Relaxed structures: Ba8Bi5Se

One point defect at a time was put into Ba8Bi5Se: Ba interstitial; He interstitial. The perfect cell has 28 atoms. Its lattice was held, and the atoms relaxed.

A neutral Ba interstitial in Ba8Bi5Se (I-4), 28-atom cell, relaxed in r2SCAN:
{"group": "P-4", "cell": {"a": 10.554, "c": 10.619}, "sites": [["Ba", "1c", 0.5, 0.5, 0], ["Ba", "4h", 0.0683, 0.8182, 0.6954], ["Ba", "4h", 0.0769, 0.6836, 0.059], ["Ba", "4h", 0.1767, 0.4284, 0.4291], ["Ba", "4h", 0.2855, 0.427, 0.7676], ["Bi", "1a", 0, 0, 0], ["Bi", "1d", 0.5, 0.5, 0.5], ["Bi", "4h", 0.125, 0.7517, 0.377], ["Bi", "4h", 0.2446, 0.3677, 0.1176], ["Se", "2g", 0, 0.5, 0.7214]]}

A neutral Ba interstitial in Ba8Bi5Se (I-4), 28-atom cell, relaxed in PBEsol:
{"group": "P-4", "cell": {"a": 10.374, "c": 10.425}, "sites": [["Ba", "1c", 0.5, 0.5, 0], ["Ba", "4h", 0.0692, 0.8179, 0.6963], ["Ba", "4h", 0.0772, 0.6814, 0.0564], ["Ba", "4h", 0.1757, 0.428, 0.4321], ["Ba", "4h", 0.2869, 0.4256, 0.7693], ["Bi", "1a", 0, 0, 0], ["Bi", "1d", 0.5, 0.5, 0.5], ["Bi", "4h", 0.1237, 0.7519, 0.3763], ["Bi", "4h", 0.2438, 0.3684, 0.1189], ["Se", "2g", 0, 0.5, 0.7224]]}

A neutral He interstitial in Ba8Bi5Se (I-4), 28-atom cell, relaxed in r2SCAN:
{"group": "P-4", "cell": {"a": 10.554, "c": 10.619}, "sites": [["Ba", "4h", 0.0684, 0.8126, 0.6989], ["Ba", "4h", 0.0749, 0.6776, 0.0559], ["Ba", "4h", 0.1773, 0.4273, 0.4442], ["Ba", "4h", 0.3093, 0.4329, 0.8004], ["Bi", "1a", 0, 0, 0], ["Bi", "1d", 0.5, 0.5, 0.5], ["Bi", "4h", 0.1275, 0.7503, 0.3768], ["Bi", "4h", 0.246, 0.3712, 0.1252], ["He", "1c", 0.5, 0.5, 0], ["Se", "2g", 0, 0.5, 0.7494]]}

A neutral He interstitial in Ba8Bi5Se (I-4), 28-atom cell, relaxed in PBEsol:
{"group": "P-4", "cell": {"a": 10.374, "c": 10.425}, "sites": [["Ba", "4h", 0.0698, 0.813, 0.6996], ["Ba", "4h", 0.0751, 0.6761, 0.0534], ["Ba", "4h", 0.1758, 0.4274, 0.4467], ["Ba", "4h", 0.3096, 0.4313, 0.7999], ["Bi", "1a", 0, 0, 0], ["Bi", "1d", 0.5, 0.5, 0.5], ["Bi", "4h", 0.1263, 0.7509, 0.3757], ["Bi", "4h", 0.2462, 0.3724, 0.1265], ["He", "1c", 0.5, 0.5, 0], ["Se", "2g", 0, 0.5, 0.7493]]}
